Relaxed point defects in V8GaC4 (C2/m)

Each is one defect in a periodic cell, named by the atoms that it adds and removes. Nearby atoms may have rearranged, and its site needn't be the most stable one. Unless it was free, the lattice is the bulk crystal's, which may come from another functional.

Pt in place of one Ga atom (C20Ga4PtV40), relaxed in r2SCAN:
65
Lattice="-5.9116 0 7.3567 -6.8654 7.1544 -0.0112 -6.8654 -7.1544 -0.0112" pbc="T T T"
Ga -6.865 -4.404 -0.011
Ga -6.865 -1.437 -0.011
Pt 0 0 0
Ga -6.865 1.437 -0.011
Ga -6.865 4.404 -0.011
V -4.518 -2.863 0.555
V -11.37 -1.425 0.551
V -4.5 0 0.566
V -11.37 1.425 0.551
V -4.518 2.863 0.555
C -10.147 -2.861 1.212
C -3.27 -1.432 1.221
C -10.139 0 1.216
C -3.27 1.432 1.221
C -10.147 2.861 1.212
V -8.903 -4.285 1.838
V -8.892 -1.431 1.828
V -2.016 0 1.828
V -8.892 1.431 1.828
V -8.903 4.285 1.838
V -6.535 -2.869 2.462
V -13.406 -1.418 2.467
V -6.537 0 2.465
V -13.406 1.418 2.467
V -6.535 2.869 2.462
V -10.973 -2.857 3.06
V -4.105 -1.436 3.07
V -10.959 0 3.067
V -4.105 1.436 3.07
V -10.973 2.857 3.06
C -7.594 -4.294 3.382
C -7.592 -1.428 3.378
C -14.468 0 3.373
C -7.592 1.428 3.378
C -7.594 4.294 3.382
C -12.048 -4.294 3.952
C -12.051 -1.428 3.957
C -5.174 0 3.962
C -12.051 1.428 3.957
C -12.048 4.294 3.952
V -8.669 -2.857 4.275
V -15.537 -1.436 4.264
V -8.683 0 4.267
V -15.537 1.436 4.264
V -8.669 2.857 4.275
V -13.108 -2.869 4.872
V -6.237 -1.418 4.867
V -13.105 0 4.869
V -6.237 1.418 4.867
V -13.108 2.869 4.872
V -10.739 -4.285 5.496
V -10.751 -1.431 5.506
V -17.626 0 5.506
V -10.751 1.431 5.506
V -10.739 4.285 5.496
C -9.495 -2.861 6.122
C -16.372 -1.432 6.114
C -9.503 0 6.118
C -16.372 1.432 6.114
C -9.495 2.861 6.122
V -15.124 -2.863 6.779
V -8.273 -1.425 6.784
V -15.142 0 6.768
V -8.273 1.425 6.784
V -15.124 2.863 6.779
